Relaxed structures: Fm-3m HfC(100) on Pm-3n Nb3Au(100)

5 cells of HfC(100) on 2 of Nb3Au(100), with [031] along [011]; the film is strained by +0.5% and +0.5% in the plane and +0.1% along its normal. The learned potential PET-MAD placed the film on the substrate, for up to three pairs of terminations. DFT then relaxed up to 6 Å on each side of the interface, with the rest of the substrate held and the rest of the film rigid, and the same atoms of each slab alone.

The interface (10 Au, 25 C, 25 Hf and 30 Nb atoms), relaxed in r2SCAN+rVV10:
90
Lattice="5.2034 5.2034 0 -5.2034 5.2034 0 0 0 35.84" pbc="T T F"
Au -2.601 7.787 6.615
Au 2.603 7.787 6.615
Nb -3.965 5.186 6.732
Nb -1.243 5.188 6.737
Nb 1.238 5.186 6.732
Nb 3.96 5.188 6.737
Nb 0.001 2.594 7.754
Nb 0.001 7.797 7.754
Nb -2.605 3.907 9.161
Nb 2.598 3.907 9.161
Au 0.001 5.194 9.236
Nb -2.602 6.502 9.168
Nb 2.601 6.502 9.168
Au 0.001 10.397 9.236
Nb -0.002 2.594 10.417
Nb -0.002 7.797 10.417
Au -2.602 2.602 11.768
Au 2.602 2.602 11.768
Nb -3.902 5.203 11.768
Nb -1.301 5.203 11.768
Nb 1.301 5.203 11.768
Nb 3.902 5.203 11.768
Nb -0.013 2.642 13.052
Nb 0.013 7.762 13.052
Au 0 10.404 14.23
Nb 2.563 3.898 14.318
Nb -2.562 6.502 14.31
Nb -2.579 3.867 14.477
Au 0 5.2 14.483
Nb 2.578 6.534 14.461
Nb -0.058 2.618 15.61
Nb 0.058 7.781 15.611
Nb -3.714 5.118 16.61
Nb 3.709 5.29 16.608
Au 2.6 2.6 16.859
Nb 1.224 4.961 17.634
Nb -1.227 5.44 17.632
Au 2.598 7.805 17.658
Nb 0.279 1.751 18.003
Nb -0.285 8.657 18.002
C 1.545 4.706 19.892
C -1.548 5.699 19.891
C 0.51 1.562 20.045
Hf 2.6 2.601 20.003
Hf -3.59 4.685 20.033
Hf 3.587 5.721 20.033
C 2.6 7.804 20.024
C -0.514 8.843 20.045
Hf -0.539 3.66 20.109
Hf 0.535 6.746 20.108
Hf 0.528 1.553 22.334
C 2.6 2.601 22.263
C -0.522 3.646 22.297
C -3.637 4.688 22.278
Hf 1.562 4.674 22.324
Hf -1.565 5.732 22.325
C 3.634 5.717 22.278
C 0.519 6.76 22.297
Hf 2.6 7.804 22.335
Hf -0.531 8.853 22.333
C 0.519 1.56 24.616
Hf 2.6 2.601 24.616
Hf -0.522 3.642 24.616
Hf -3.644 4.682 24.616
C 1.559 4.682 24.616
C -1.563 5.723 24.616
Hf 3.641 5.723 24.616
Hf 0.519 6.764 24.616
C 2.6 7.804 24.616
C -0.522 8.845 24.616
Hf 0.52 1.562 26.891
Hf -2.603 2.602 26.891
C 2.598 2.6 26.943
C -0.525 3.641 26.943
C -3.647 4.681 26.943
Hf 1.56 4.684 26.891
Hf -1.562 5.724 26.891
C 3.638 5.722 26.943
C 0.516 6.763 26.943
Hf -0.521 8.847 26.891
Hf 2.599 2.602 29.145
Hf -0.523 3.642 29.145
Hf -3.645 4.683 29.145
Hf 3.639 5.724 29.145
Hf 0.517 6.764 29.145
C 0.517 1.559 29.223
C 1.557 4.681 29.223
C -1.565 5.721 29.223
C 2.598 7.803 29.223
C -0.524 8.843 29.223

The strained slab of Fm-3m HfC(100) alone (25 C and 25 Hf atoms), relaxed in r2SCAN+rVV10:
50
Lattice="5.2034 5.2034 0 -5.2034 5.2034 0 0 0 22.4" pbc="T T F"
C 0.521 1.556 6.606
C 1.562 4.678 6.606
C -1.56 5.719 6.606
C 2.603 7.801 6.606
C -0.519 8.841 6.606
Hf -0.519 3.638 6.654
Hf -3.641 4.678 6.654
Hf 3.644 5.719 6.654
Hf 0.522 6.76 6.654
Hf -2.6 7.801 6.654
Hf 0.522 1.557 8.898
C -0.519 3.638 8.88
C -3.641 4.678 8.88
Hf 1.563 4.679 8.898
Hf -1.559 5.719 8.898
C 3.644 5.719 8.88
C 0.522 6.76 8.88
C -2.6 7.801 8.88
Hf 2.603 7.801 8.898
Hf -0.519 8.841 8.898
C 0.522 1.557 11.201
Hf -0.519 3.638 11.201
Hf -3.641 4.679 11.201
C 1.563 4.679 11.201
C -1.559 5.719 11.201
Hf 3.644 5.719 11.201
Hf 0.522 6.76 11.201
Hf -2.6 7.801 11.201
C 2.603 7.801 11.201
C -0.519 8.841 11.201
Hf 0.523 1.558 13.475
Hf -2.599 2.599 13.475
C -0.521 3.637 13.528
C -3.643 4.678 13.528
Hf 1.563 4.68 13.475
Hf -1.559 5.721 13.475
C 3.641 5.718 13.528
C 0.519 6.759 13.528
C -2.602 7.8 13.528
Hf -0.518 8.843 13.475
Hf -0.52 3.639 15.729
Hf -3.642 4.679 15.729
Hf 3.643 5.72 15.729
Hf 0.521 6.761 15.729
Hf -2.601 7.801 15.729
C 0.52 1.555 15.808
C 1.561 4.677 15.808
C -1.561 5.718 15.808
C 2.601 7.799 15.808
C -0.521 8.84 15.808

The interface (10 Au, 25 C, 25 Hf and 30 Nb atoms), relaxed in r2SCAN+rVV10:
90
Lattice="5.2034 5.2034 0 -5.2034 5.2034 0 0 0 36" pbc="T T F"
Nb -0.01 2.581 6.501
Nb -0.01 7.784 6.501
Au 0.007 5.185 7.538
Au 0.007 10.388 7.538
Nb -2.597 3.86 7.716
Nb 2.607 3.86 7.716
Nb -2.601 6.529 7.721
Nb 2.603 6.529 7.721
Nb 0.004 2.588 8.925
Nb 0.004 7.791 8.925
Nb -3.901 5.195 10.207
Nb -1.299 5.197 10.204
Nb 1.302 5.195 10.207
Nb 3.904 5.197 10.204
Au -2.599 7.797 10.269
Au 2.605 7.797 10.269
Nb 0 2.602 11.54
Nb 0 7.805 11.54
Au 0 0 12.84
Nb -2.602 3.902 12.84
Nb 2.602 3.902 12.84
Au 0 5.203 12.84
Nb -2.602 6.504 12.84
Nb 2.602 6.504 12.84
Nb 0 2.601 14.105
Nb 0.001 7.805 14.204
Nb -3.892 5.193 15.368
Nb -1.309 5.21 15.37
Nb 1.306 5.195 15.446
Nb 3.9 5.211 15.449
Au -2.555 7.833 15.418
Au 2.557 7.776 15.422
Nb 0.001 2.601 16.704
Nb 0.002 7.803 16.952
Nb -2.241 3.983 17.802
Nb -2.962 6.423 17.794
Au 0.027 5.31 17.925
Au -0.024 10.297 17.926
Nb 2.417 3.822 18.098
Nb 2.787 6.578 18.1
Hf 0.002 2.591 20.217
C 2.118 3.645 20.247
C -1.068 4.653 20.186
C -4.132 5.731 20.183
C 3.089 6.741 20.248
Hf -3.198 3.622 20.417
Hf -2 6.761 20.414
C 0.002 7.794 20.419
Hf 4.167 4.652 20.455
Hf 1.04 5.731 20.456
C 0.002 2.59 22.542
C -3.115 3.64 22.619
Hf 2.064 3.625 22.645
C 4.175 4.686 22.631
C 1.032 5.697 22.632
C -2.085 6.744 22.617
Hf 3.144 6.758 22.646
Hf -1.047 4.645 22.652
Hf -4.153 5.739 22.652
Hf 0.002 7.793 22.686
Hf 0.002 2.59 24.94
Hf -3.12 3.631 24.94
C 2.083 3.631 24.94
C -1.039 4.671 24.94
Hf 4.165 4.671 24.94
C -4.161 5.712 24.94
Hf 1.043 5.712 24.94
Hf -2.079 6.753 24.94
C 3.124 6.753 24.94
C 0.002 7.793 24.94
Hf 2.084 3.632 27.214
Hf -1.038 4.673 27.214
Hf -4.16 5.713 27.214
Hf 3.125 6.754 27.214
Hf 0.003 7.795 27.214
C -0.001 2.589 27.267
C -3.123 3.63 27.267
C 4.162 4.67 27.267
C 1.04 5.711 27.267
C -2.082 6.752 27.267
Hf 0.001 2.591 29.468
Hf -3.121 3.631 29.468
C 2.081 3.629 29.547
C -1.041 4.67 29.547
Hf 4.163 4.672 29.468
C -4.163 5.71 29.547
Hf 1.041 5.713 29.468
Hf -2.081 6.753 29.468
C 3.122 6.751 29.547
C 0 7.792 29.547
